Relaxed surfaces of Si42P6Zn6Cd (P-31m)

Miller indices refer to the conventional cell with roughly a = 6.7 Å, c = 30.2 Å. A slab's termination, or an adsorbate's site, needn't be the most stable one. Unless it was free, the lattice is the bulk crystal's, which may come from another functional.

A (10-11) slab (2 Cd, 12 P, 84 Si and 12 Zn atoms), relaxed in r2SCAN+rVV10 with the first 39 atoms held:
110
Lattice="6.7295 0 0 3.3647 30.6169 0 0 0 25.4978" pbc="T T F"
Si 6.729 23.012 10.679
Cd 3.365 13.644 10.842
Si 6.729 4.277 11.004
Si 6.729 25.324 11.127
Si 4.486 5.032 11.15
Si 4.486 26.079 11.274
Zn 3.365 16.293 11.355
P 7.85 16.577 11.41
Si 4.486 7.343 11.599
Si 2.243 8.11 11.747
Si 4.486 28.391 11.722
Si 7.851 18.809 11.843
Si 8.973 29.145 11.868
Si 5.608 19.576 11.992
P 2.243 10.342 12.181
Zn 6.729 10.551 12.221
Si 5.608 0.84 12.317
Si 5.607 21.887 12.44
Si 3.365 1.595 12.463
Si 3.365 22.643 12.587
Si 3.365 3.907 12.911
Si 3.365 24.955 13.035
Si 1.121 4.662 13.058
Si 7.851 25.709 13.181
Zn 6.729 15.999 13.277
P 4.487 16.207 13.318
Si 1.122 6.973 13.506
Si 7.851 28.021 13.629
Si 5.608 7.74 13.655
Si 4.486 18.439 13.75
Si 5.608 28.776 13.776
Si 2.243 19.207 13.899
P 5.607 9.973 14.086
Zn 3.365 10.181 14.128
Si 2.243 0.471 14.224
Si 8.973 21.518 14.347
Si 6.729 1.225 14.37
Si 6.729 22.272 14.493
Si 6.729 3.536 14.818
P 7.537 17.638 7.232
Si 6.559 3.962 7.469
Si 6.488 25.28 7.534
Si 4.82 7.822 7.597
Si 4.754 29.183 7.747
P 2.601 10.749 7.884
Si 5.496 20.656 7.944
Si 4.919 5.487 8.011
Zn 2.847 17.319 8.047
Si 4.846 26.812 8.099
Si 2.725 8.58 8.293
Si 7.479 19.545 8.348
Si 9.417 30.083 8.461
Si 5.613 1.845 8.55
Si 3.279 2.188 8.563
Si 5.706 23.042 8.567
Zn 7.286 10.799 8.75
Si 3.257 4.416 9.179
Si 1.048 5.202 9.166
Zn 6.828 16.869 9.347
Si 3.583 23.531 9.253
Si 3.168 25.767 9.269
Si 7.667 26.447 9.304
P 4.528 17.09 9.481
Si 1.111 7.542 9.662
Si 5.604 8.389 9.787
Si 7.826 28.812 9.765
Si 4.603 19.355 9.855
Si 5.578 29.544 9.963
Si 2.296 19.954 10.07
P 5.61 10.646 10.208
Zn 3.289 10.909 10.151
Si 2.253 1.219 10.423
Si 6.751 1.962 10.627
Si 8.936 22.229 10.56
Si 4.523 4.333 14.94
Si 6.71 24.588 14.871
Si 4.48 25.336 15.072
Zn 3.428 15.767 15.346
P 7.842 15.906 15.287
Si 4.433 6.614 15.43
Si 4.517 27.627 15.537
Si 2.125 7.221 15.643
Si 7.854 18.16 15.718
Si 8.997 28.359 15.732
Si 5.629 19.014 15.836
P 2.183 9.49 16.019
Si 5.789 0.109 16.196
Si 3.559 0.795 16.227
Si 3.145 3.034 16.247
Zn 6.617 9.854 16.196
Si 5.686 21.35 16.336
Si 3.477 22.137 16.315
Cd 6.316 12.626 16.601
Zn 6.153 15.506 16.709
Si 1.022 3.53 16.932
Si 3.447 24.365 16.925
Si 7.844 24.708 16.95
Si 7.407 27.089 17.038
Si 5.99 7.053 17.137
Si 4.039 17.977 17.218
Si 5.248 30.365 17.398
Zn 3.87 9.263 17.45
Si 8.55 21.063 17.485
Si 1.234 5.925 17.559
P 4.12 15.799 17.603
Si 5.342 27.992 17.751
Si 8.664 18.73 17.894
Si 0.241 1.282 17.962
Si 6.907 22.587 18.031
P 5.906 8.945 18.275

A (10-11) slab (4 Cd, 24 P, 168 Si and 24 Zn atoms), relaxed in r2SCAN+rVV10 with the first 78 atoms held:
220
Lattice="13.4589 0 0 3.3647 30.6169 0 0 0 25.8227" pbc="T T F"
Si 3.365 23.382 10.842
Si 10.094 23.382 10.842
Si 3.365 4.646 11.167
Si 10.094 4.646 11.167
Si 1.122 5.401 11.313
Si 7.851 5.401 11.313
Si 3.365 25.694 11.29
Si 10.094 25.694 11.29
Si 7.851 26.448 11.436
Si 14.581 26.448 11.436
Zn 6.729 16.738 11.532
Zn 13.459 16.738 11.532
P 4.487 16.947 11.572
P 11.216 16.947 11.572
Si 1.122 7.713 11.761
Si 7.851 7.713 11.761
Si 5.608 8.48 11.91
Si 12.337 8.48 11.91
Si 7.851 28.76 11.885
Si 14.58 28.76 11.885
Si 4.486 19.179 12.006
Si 11.216 19.179 12.006
Si 5.608 29.515 12.031
Si 12.337 29.515 12.031
Si 2.243 19.946 12.154
Si 8.973 19.946 12.154
P 5.609 10.712 12.343
P 12.338 10.712 12.343
Zn 3.365 10.996 12.398
Zn 10.094 10.996 12.398
Si 2.243 1.21 12.479
Si 8.973 1.21 12.479
Si 6.729 1.965 12.626
Si 13.459 1.965 12.626
Si 8.973 22.257 12.603
Si 15.702 22.257 12.603
Si 6.729 23.012 12.749
Si 13.459 23.012 12.749
Cd 3.365 13.644 12.911
Cd 10.094 13.644 12.911
Si 6.729 4.277 13.074
Si 13.459 4.277 13.074
Si 4.486 5.032 13.22
Si 11.216 5.032 13.22
Si 6.729 25.324 13.197
Si 13.459 25.324 13.197
Si 4.486 26.079 13.343
Si 11.216 26.079 13.343
Zn 3.365 16.293 13.425
Zn 10.094 16.293 13.425
P 7.85 16.577 13.48
P 14.579 16.577 13.48
Si 4.486 7.343 13.668
Si 11.216 7.343 13.668
Si 2.243 8.11 13.817
Si 8.973 8.11 13.817
Si 4.486 28.391 13.792
Si 11.216 28.391 13.792
Si 7.851 18.809 13.913
Si 14.581 18.809 13.913
Si 8.973 29.145 13.938
Si 15.702 29.145 13.938
Si 5.608 19.576 14.061
Si 12.337 19.576 14.061
P 2.243 10.342 14.251
P 8.972 10.342 14.251
Zn 6.729 10.551 14.29
Zn 13.459 10.551 14.29
Si 5.608 0.84 14.386
Si 12.337 0.84 14.386
Si 3.365 1.595 14.533
Si 10.094 1.595 14.533
Si 5.607 21.887 14.51
Si 12.337 21.887 14.51
Si 3.365 22.643 14.656
Si 10.094 22.643 14.656
Si 3.365 3.907 14.981
Si 10.094 3.907 14.981
P 4.175 18.006 7.393
P 10.908 18.002 7.392
Si 3.193 4.325 7.634
Si 9.932 4.315 7.625
Si 3.126 25.645 7.696
Si 9.855 25.643 7.696
Si 1.451 8.183 7.76
Si 8.187 8.171 7.761
Si 8.12 29.549 7.91
Si 14.85 29.549 7.907
P 5.965 11.087 8.049
P 12.699 11.115 8.047
Si 8.858 21.014 8.106
Si 15.588 21.026 8.099
Si 1.552 5.85 8.174
Si 8.291 5.838 8.169
Zn 6.217 17.689 8.205
Zn 12.947 17.682 8.209
Si 8.213 27.177 8.261
Si 14.943 27.178 8.26
Si 6.081 8.913 8.436
Si 12.818 8.946 8.455
Si 4.111 19.914 8.509
Si 10.844 19.908 8.512
Si 6.053 30.449 8.621
Si 12.783 30.447 8.617
Si 2.247 2.209 8.715
Si 8.98 2.207 8.711
Si 6.645 2.55 8.723
Si 13.371 2.553 8.722
Si 9.07 23.402 8.73
Si 15.802 23.41 8.729
Zn 3.919 11.145 8.914
Zn 10.655 11.164 8.91
Si 6.627 4.777 9.343
Si 13.351 4.779 9.344
Si 4.417 5.56 9.327
Si 11.141 5.564 9.324
Si 6.945 23.896 9.409
Si 13.677 23.9 9.412
Si 6.534 26.134 9.432
Si 13.264 26.136 9.431
Zn 3.467 17.238 9.507
Zn 10.201 17.234 9.504
Si 4.303 26.815 9.466
Si 11.032 26.814 9.466
P 7.897 17.44 9.639
P 14.626 17.459 9.646
Si 4.473 7.896 9.823
Si 11.207 7.902 9.823
Si 2.239 8.747 9.948
Si 8.972 8.748 9.948
Si 4.461 29.18 9.928
Si 11.193 29.18 9.927
Si 7.965 19.711 10.02
Si 14.7 19.727 10.015
Si 8.944 29.912 10.125
Si 15.671 29.913 10.123
Si 5.659 20.322 10.231
Si 12.391 20.325 10.232
Zn 6.663 11.133 10.304
Zn 13.388 11.285 10.311
P 2.243 10.999 10.371
P 8.98 11.008 10.368
Si 5.618 1.587 10.585
Si 12.347 1.588 10.585
Si 5.572 22.598 10.722
Si 12.302 22.6 10.722
Si 3.387 2.33 10.79
Si 10.115 2.33 10.789
Cd 13.055 13.883 11.451
Cd 13.863 13.405 14.372
Si 3.344 24.959 15.034
Si 10.072 24.959 15.032
Si 1.157 4.689 15.101
Si 7.886 4.691 15.1
Si 7.841 25.702 15.238
Si 14.571 25.701 15.237
Zn 13.529 16.004 15.512
Zn 6.796 16.155 15.519
P 4.479 16.281 15.454
P 11.216 16.29 15.451
Si 1.068 6.964 15.591
Si 7.8 6.967 15.591
Si 7.88 27.994 15.698
Si 14.612 27.993 15.699
Si 5.494 7.578 15.803
Si 12.218 7.562 15.807
Si 4.487 18.541 15.875
Si 11.22 18.542 15.875
Si 5.631 28.726 15.896
Si 12.362 28.725 15.894
Si 2.252 19.387 15.999
Si 8.986 19.393 16
P 5.561 9.849 16.183
P 12.291 9.829 16.177
Zn 3.258 10.055 16.318
Zn 9.992 10.051 16.316
Si 2.427 0.475 16.357
Si 9.156 0.474 16.356
Si 0.195 1.153 16.392
Si 6.925 1.155 16.391
Si 6.514 3.393 16.414
Si 13.241 3.389 16.411
Si 9.042 21.729 16.495
Si 15.777 21.725 16.498
Si 6.832 22.512 16.48
Si 13.567 22.51 16.479
Zn 2.804 16.125 16.913
Zn 9.54 16.144 16.909
Si 4.389 3.887 17.093
Si 11.116 3.879 17.094
Si 6.814 24.739 17.1
Si 13.547 24.736 17.101
Si 4.479 25.082 17.112
Si 11.212 25.079 17.108
Si 4.041 27.459 17.205
Si 10.771 27.457 17.201
Si 2.615 7.381 17.311
Si 9.348 7.375 17.314
Si 14.1 18.343 17.368
Si 7.377 18.376 17.387
Si 5.246 0.112 17.561
Si 11.975 0.11 17.563
Zn 7.242 9.6 17.618
Zn 13.971 9.607 17.614
Si 11.907 21.439 17.649
Si 4.601 6.275 17.716
Si 11.33 6.263 17.724
Si 5.168 21.451 17.654
P 7.494 16.202 17.774
P 14.219 16.174 17.776
Si 8.704 28.357 17.913
Si 15.432 28.356 17.916
Si 3.604 1.646 18.126
Si 10.333 1.644 18.127
Si 5.272 19.118 18.062
Si 12.008 19.106 18.062
Si 3.527 22.974 18.198
Si 10.266 22.964 18.189
P 2.551 9.287 18.43
P 9.284 9.283 18.429

A (20-21) slab (4 Cd, 24 P, 168 Si and 24 Zn atoms), relaxed in r2SCAN+rVV10 with the first 82 atoms held:
220
Lattice="6.7295 0 0 3.3647 60.396 0 0 0 25.8167" pbc="T T F"
Si 5.608 2.164 10.756
Si 3.365 2.929 10.83
Si 2.243 22.941 10.819
Si 6.729 23.706 10.892
Si 3.365 5.273 11.057
Si 1.122 6.039 11.131
Si 6.729 26.05 11.12
Si 4.486 26.815 11.194
Zn 3.365 47.45 11.243
P 7.852 47.66 11.264
Si 1.122 8.382 11.358
Si 5.608 9.16 11.434
Si 4.486 29.159 11.421
Si 2.243 29.925 11.495
Si 7.851 49.924 11.482
Si 5.608 50.702 11.558
P 5.609 11.423 11.653
Zn 3.365 11.711 11.681
Si 2.243 32.269 11.722
Si 6.729 33.034 11.797
Si 5.608 53.045 11.785
Cd 3.365 14.396 11.942
Si 3.365 53.81 11.859
Si 6.729 35.378 12.024
Si 4.486 36.143 12.098
Si 3.365 56.154 12.086
Zn 3.365 17.081 12.202
P 1.12 17.369 12.23
Si 7.851 56.92 12.161
Si 4.486 38.486 12.325
Si 1.122 19.632 12.449
Si 2.243 39.264 12.401
Si 7.851 59.264 12.388
Si 5.608 20.41 12.525
Si 5.608 60.029 12.462
P 8.972 41.528 12.619
Zn 6.729 41.738 12.641
Si 2.243 1.977 12.689
Si 6.729 2.742 12.763
Si 5.607 22.753 12.752
Si 3.365 23.52 12.826
Si 6.729 5.086 12.991
Si 4.486 5.851 13.064
Si 3.365 25.863 13.053
Si 7.851 26.628 13.127
Zn 6.729 47.262 13.176
P 4.487 47.473 13.196
Si 4.486 8.194 13.292
Si 2.243 8.972 13.367
Si 7.851 28.972 13.355
Si 5.608 29.737 13.429
Si 4.486 49.737 13.416
Si 8.973 50.515 13.491
P 2.243 11.236 13.588
Zn 6.729 11.447 13.607
Si 5.608 32.081 13.656
Si 3.365 32.846 13.73
Si 8.973 52.858 13.719
Si 6.729 53.623 13.793
Si 3.365 35.189 13.957
Si 7.851 35.956 14.032
Si 6.729 55.967 14.02
Zn 6.729 16.971 14.143
Si 4.486 56.732 14.094
P 4.487 17.181 14.164
Si 7.851 38.299 14.259
Si 5.608 39.076 14.334
Si 4.486 59.076 14.321
Si 4.486 19.445 14.383
Si 8.973 59.841 14.396
Si 2.243 20.223 14.458
Si 5.608 1.789 14.623
P 5.609 41.34 14.554
Zn 3.365 41.628 14.582
Si 3.365 2.555 14.697
Si 2.243 22.566 14.685
Si 6.729 23.331 14.759
Cd 3.365 44.313 14.842
Si 3.365 4.899 14.924
Si 1.121 5.664 14.999
Si 6.729 25.675 14.987
Si 4.486 26.44 15.061
P 7.598 48.294 6.975
Si 1.47 8.568 7.292
P 5.94 11.445 7.333
Si 4.681 29.457 7.41
Si 3.221 4.712 7.467
Si 6.502 25.567 7.532
Si 5.348 51.113 7.544
Si 2.412 32.58 7.772
Zn 2.899 48.023 7.825
Si 1.594 6.286 7.898
Si 6.072 9.316 7.913
Si 3.193 54.206 7.893
P 7.554 18.011 7.967
Si 4.871 27.155 7.976
Si 6.931 35.73 8.035
Si 7.438 50.227 8.014
Zn 3.894 11.566 8.186
Si 2.641 30.29 8.219
Si 7.698 57.268 8.172
Si 4.743 38.82 8.305
P 2.545 41.711 8.313
Si 2.278 0.181 8.412
Si 5.497 21.062 8.376
Si 7.13 33.462 8.541
Si 5.196 53.227 8.502
Si 2.402 2.648 8.707
Zn 2.862 17.779 8.81
Si 5.734 23.477 8.783
Si 4.922 36.562 8.835
Si 9.725 56.333 8.815
Si 7.488 20.018 8.897
Si 2.645 39.593 8.923
Cd 7.122 44.86 8.971
Si 4.339 6.088 9.13
Zn 6.856 47.612 9.143
Si 7.534 59.426 9.054
Si 6.599 5.475 9.175
Si 3.183 26.275 9.25
Si 7.661 26.889 9.187
Zn 7.247 42.044 9.201
Si 0.298 3.249 9.337
P 4.54 47.823 9.312
Si 4.465 8.446 9.405
Si 3.607 24.049 9.365
Si 2.223 9.28 9.456
Si 7.76 29.233 9.496
Si 5.565 30.075 9.533
Si 4.511 50.108 9.533
Zn 6.642 11.67 9.578
Si 8.986 50.891 9.64
P 2.23 11.563 9.667
Si 5.556 32.394 9.828
Si 8.989 53.238 9.841
Si 3.347 33.197 9.855
Si 6.772 54.031 9.97
Zn 6.836 17.463 10.143
Si 3.324 35.52 10.124
Si 7.833 36.319 10.148
Si 6.753 56.363 10.147
P 4.536 17.69 10.266
Si 4.559 57.202 10.26
Si 4.601 19.984 10.419
Si 7.834 38.657 10.405
Si 5.586 39.45 10.438
Si 4.616 59.564 10.369
Si 2.295 20.615 10.578
Zn 3.268 41.85 10.563
Si 9.083 60.238 10.557
P 5.578 41.736 10.666
P 7.897 47.276 15.148
Si 1.064 7.995 15.238
Si 4.376 28.762 15.259
Zn 3.487 47.035 15.268
Si 5.494 8.627 15.402
Si 2.114 29.431 15.449
Si 7.868 49.56 15.369
Si 5.611 50.34 15.413
P 5.559 10.919 15.546
Si 2.175 31.794 15.557
Zn 3.263 11.163 15.669
Si 6.709 32.63 15.668
Si 5.62 52.68 15.667
Si 3.4 53.48 15.696
Si 6.692 34.961 15.844
Si 4.472 35.745 15.974
Si 3.381 55.805 15.963
Si 7.902 56.61 15.989
P 1.139 17.028 16.137
Zn 3.453 16.902 16.23
Si 4.473 38.086 16.175
Si 2.217 38.863 16.289
Si 7.892 58.93 16.284
Si 5.697 59.774 16.32
Si 1.149 19.308 16.366
Si 5.643 20.137 16.409
Si 6.481 4.571 16.46
Si 3.07 25.34 16.472
P 8.931 41.146 16.508
Si 2.426 1.724 16.629
Si 0.175 2.343 16.566
Si 3.508 23.117 16.64
Zn 6.622 41.246 16.64
Zn 6.249 47.192 16.639
Si 5.765 22.496 16.686
Si 5.932 29.564 16.761
Si 2.581 8.626 16.915
Si 4.057 49.385 16.884
Si 4.351 5.147 17.036
Zn 7.228 11.081 17.032
Si 3.743 32.654 17.002
Si 8.533 52.432 16.983
Si 7.697 25.934 17.112
Si 8.273 35.744 17.319
Si 6.326 55.542 17.274
Si 4.573 7.571 17.436
Si 7.819 28.407 17.403
Cd 6.588 13.86 17.547
P 4.218 47.283 17.526
Si 8.695 50.17 17.516
Zn 6.187 16.761 17.597
Si 5.771 31.721 17.645
Si 4.086 58.717 17.597
Si 5.217 1.459 17.839
P 2.534 10.641 17.841
Si 6.011 38.718 17.822
Si 6.525 53.273 17.777
Si 4.053 19.238 17.893
Si 1.794 22.284 17.916
Si 3.551 34.778 17.931
Zn 3.845 40.944 17.989
Si 4.317 56.426 18.044
Si 3.587 3.048 18.283
Si 8.109 37.851 18.278
Si 6.892 23.857 18.351
Si 8.776 59.552 18.406
P 4.157 17.103 18.472
Si 1.928 20 18.522
P 5.884 40.68 18.819

A (3-1-23) slab (5 Cd, 30 P, 210 Si and 30 Zn atoms), relaxed in r2SCAN+rVV10 with the first 106 atoms held:
275
Lattice="17.8045 0 0 1.2717 30.7749 0 0 0 25.1081" pbc="T T F"
P 0.849 10.5 10.546
Si 10.598 7.358 10.608
Zn 12.717 10.707 10.592
Si 12.294 0.941 10.701
Si 2.543 4.15 10.654
Si 5.511 28.508 10.747
Si 14.414 4.901 10.819
Si 4.663 8.121 10.775
Si 7.206 22.09 10.84
Si 15.261 25.299 10.793
Si 6.359 1.692 10.866
Si 16.957 18.87 10.884
Si 17.381 29.258 10.912
Si 1.272 22.841 11.005
Si 9.326 26.05 10.958
Zn 8.902 16.284 11.067
P 2.966 16.491 11.113
Si 11.022 19.633 11.051
Si 14.413 7.2 11.325
P 4.663 10.342 11.265
Zn 16.533 10.624 11.326
Si 16.109 0.784 11.418
Si 6.359 3.992 11.371
Si 0.424 4.743 11.536
Si 8.478 7.963 11.493
Si 1.272 25.141 11.51
Si 9.326 28.35 11.464
Si 10.174 1.534 11.583
Si 2.967 18.713 11.601
Si 11.022 21.933 11.556
Si 3.391 29.101 11.629
Si 5.087 22.684 11.722
Si 13.141 25.892 11.676
Zn 12.717 16.127 11.784
P 6.784 16.334 11.83
Si 14.837 19.476 11.768
Cd 16.533 13.259 11.905
Si 0.424 7.042 12.042
P 8.477 10.184 11.98
Zn 2.543 10.391 12.026
Si 2.12 0.626 12.135
Si 10.174 3.834 12.088
Si 12.293 7.805 12.21
Si 5.087 24.984 12.228
Si 13.141 28.192 12.181
Si 13.989 1.377 12.3
Si 4.239 4.585 12.254
Si 6.783 18.555 12.318
Si 14.837 21.775 12.274
Si 7.207 28.943 12.346
Si 8.902 22.526 12.439
Si 16.957 25.735 12.393
Zn 16.533 15.894 12.485
P 10.598 16.176 12.545
Si 0.848 19.318 12.486
P 12.295 10.027 12.698
Zn 6.359 10.234 12.744
Si 13.989 3.677 12.806
Si 4.239 6.885 12.759
Si 5.935 0.468 12.852
Si 16.109 7.648 12.927
Si 8.902 24.826 12.945
Si 16.957 28.035 12.898
Si 17.804 1.219 13.017
Si 8.055 4.428 12.971
Si 10.598 18.397 13.035
Si 18.652 21.617 12.991
Si 2.967 25.577 13.11
Si 11.022 28.785 13.063
Zn 2.543 15.812 13.218
Si 4.663 19.16 13.203
Si 12.717 22.368 13.156
P 14.412 16.018 13.264
P 16.109 9.869 13.416
Si 17.804 3.519 13.523
Si 8.054 6.727 13.476
Zn 10.174 10.151 13.477
Si 9.75 0.311 13.569
Si 2.12 7.49 13.644
Si 2.967 27.877 13.615
Si 3.815 1.061 13.734
Si 11.869 4.27 13.688
Si 4.663 21.46 13.708
Si 12.717 24.668 13.662
Si 14.413 18.24 13.752
Si 6.783 25.419 13.827
Si 14.837 28.628 13.781
Zn 6.359 15.654 13.935
Si 8.478 19.003 13.92
Si 16.533 22.211 13.873
P 18.229 15.861 13.981
P 2.119 9.712 14.132
Cd 10.174 12.786 14.057
Si 3.815 3.361 14.24
Si 11.87 6.569 14.193
Zn 13.989 9.918 14.178
Si 13.565 0.153 14.286
Si 6.783 27.719 14.333
Si 15.685 4.112 14.405
Si 5.935 7.332 14.361
Si 8.479 21.302 14.426
Si 16.533 24.511 14.379
Si 7.63 0.904 14.451
Si 18.228 18.082 14.469
Si 10.598 25.262 14.544
Si 18.652 28.47 14.498
P 3.602 11.285 7.224
Si 13.69 25.165 7.325
Si 5.597 22.049 7.418
Si 18.731 23.394 7.448
Zn 15.524 9.717 7.5
Si 9.002 26.629 7.535
Si 5.256 4.822 7.609
Si 13.447 8.154 7.626
P 2.684 17.532 7.588
Si 10.609 20.368 7.609
Si 4.188 9.183 7.667
Si 16.901 30.04 7.804
Si 16.367 5.671 7.89
Si 8.233 2.326 7.976
Si 11.568 26.508 8.04
Si 1.489 29.877 7.974
Si 14.07 5.943 8.096
Si 6.429 9.126 8.129
P 7.336 11.141 8.086
P 4.927 17.754 8.083
Si 15.032 19.39 8.057
Si 3.49 23.36 8.06
Si 5.881 2.674 8.194
Si 13.067 20.696 8.176
Cd 6.236 13.581 8.337
Zn 6.798 16.134 8.273
Si 1.693 19.368 8.34
Si 17.823 25.329 8.345
Si 14.773 1.243 8.414
Cd 11.236 13.339 8.387
Si 9.698 22.306 8.42
Si 16.808 7.913 8.485
Si 8.131 28.559 8.452
Si 12.584 1.999 8.592
Si 5.914 29.435 8.597
Zn 1.949 11.024 8.677
Zn 10.988 15.902 8.705
Si 5.412 19.936 8.744
Si 13.513 23.019 8.679
Si 7.447 23.106 8.74
Si 15.564 26.22 8.667
Si 11.539 8.658 8.848
P 8.967 16.985 8.813
Si 3.419 5.376 8.902
P 11.036 10.788 8.936
Zn 15.121 17.153 8.938
Si 17.216 20.152 8.881
Si 0.695 1.039 9.038
Si 8.756 4.293 8.972
Si 3.025 7.669 9.111
Zn 5.109 11.125 9.132
Si 3.749 25.391 9.103
Si 11.865 28.536 9.077
Si 4.728 0.967 9.233
Si 12.793 4.293 9.171
Si 7.756 25.468 9.241
Si 15.777 28.583 9.239
Si 9.378 19.191 9.34
Si 17.479 22.463 9.324
Si 6.73 5.325 9.391
Si 16.563 2.195 9.489
Zn 1.358 16.847 9.506
Si 1.698 26.43 9.548
Si 9.866 29.627 9.514
Si 14.776 8.602 9.574
P 12.939 16.828 9.565
P 14.867 10.853 9.695
Si 11.403 23.294 9.678
Zn 8.872 10.752 9.778
Si 3.344 20.17 9.78
Si 16.531 4.469 9.927
Si 6.77 7.596 9.895
Si 8.486 1.138 10.001
Si 0.839 8.26 9.985
Si 1.687 28.732 10.033
Si 2.638 1.804 10.109
Si 10.699 5.037 10.072
Si 13.154 19.058 10.121
Si 3.362 22.426 10.21
Si 11.413 25.552 10.177
Si 5.643 26.191 10.22
Si 13.72 29.386 10.174
Zn 5.083 16.699 10.264
P 16.968 16.677 10.252
Si 7.231 19.816 10.303
Si 15.294 23.011 10.276
Si 12.321 18.837 14.541
Si 2.565 22.045 14.543
P 4.205 15.613 14.803
Zn 10.154 15.645 14.827
Si 15.789 6.401 14.916
P 5.822 9.577 14.92
Zn 17.811 9.614 14.91
Si 7.494 3.226 14.956
Si 17.301 0.046 15.057
Si 1.715 3.842 15.084
Si 9.765 7.082 15.086
Si 4.218 17.91 15.098
Si 12.351 21.086 15.062
Si 2.645 24.341 15.069
Si 10.537 27.584 15.083
Si 11.467 0.653 15.163
Si 4.671 28.165 15.224
Si 14.326 24.863 15.32
Zn 13.739 15.463 15.447
Si 16.068 18.895 15.449
Si 6.301 21.748 15.376
Si 1.497 6.1 15.512
Si 11.435 2.935 15.64
Si 13.617 6.955 15.734
P 9.984 9.276 15.733
P 7.921 15.836 15.73
Si 14.388 27.156 15.705
Si 4.612 30.429 15.653
Si 5.432 4.105 15.841
Zn 3.658 9.796 15.843
Si 6.598 24.025 15.809
Si 15.213 0.915 15.893
Si 8.459 28.373 15.938
Si 9.421 3.956 16.038
Zn 7.767 9.357 15.986
Si 8.123 18.084 16.016
Si 16.198 21.255 15.971
Si 10.237 21.437 16.003
Si 18.297 24.677 15.984
Si 1.43 0.842 16.131
Cd 3.728 12.608 16.063
Si 2.088 18.504 16.098
Si 4.583 25.057 16.246
Si 12.473 28.325 16.184
P 13.852 9.205 16.4
Zn 17.75 16.038 16.367
Si 13.972 22.185 16.364
Si 5.589 6.387 16.512
P 11.697 15.517 16.536
Si 10.527 23.84 16.506
Si 15.363 3.208 16.556
Si 12.108 17.699 16.569
Si 5.822 18.74 16.63
Si 2.524 20.837 16.575
Si 18.413 27.138 16.589
Si 8.647 30.648 16.572
Si 5.171 0.575 16.668
Si 3.28 6.99 16.675
Si 18.324 22.261 16.687
Si 16.266 27.987 16.723
Si 13.152 4.024 16.781
Si 17.345 6.464 16.759
Si 14.689 17.681 16.942
P 18.085 8.714 17.013
P 15.504 15.695 16.985
Zn 3.479 15.987 17.04
Si 10.14 19.149 16.968
Si 7.432 26.617 17.048
Si 9.758 5.911 17.118
Zn 11.762 8.52 17.099
Si 15.374 30.047 17.058
Si 4.285 2.585 17.163
Si 1.882 2.795 17.207
Zn 6.057 16.274 17.16
Si 12.993 30.272 17.218
Zn 15.91 9.09 17.346
Si 5.067 20.88 17.317
Si 12.981 24.067 17.274
Si 5.058 27.016 17.277
Si 8.298 24.52 17.416
Si 12.172 5.99 17.47
P 2.473 8.779 17.699
P 1.59 17.038 17.751
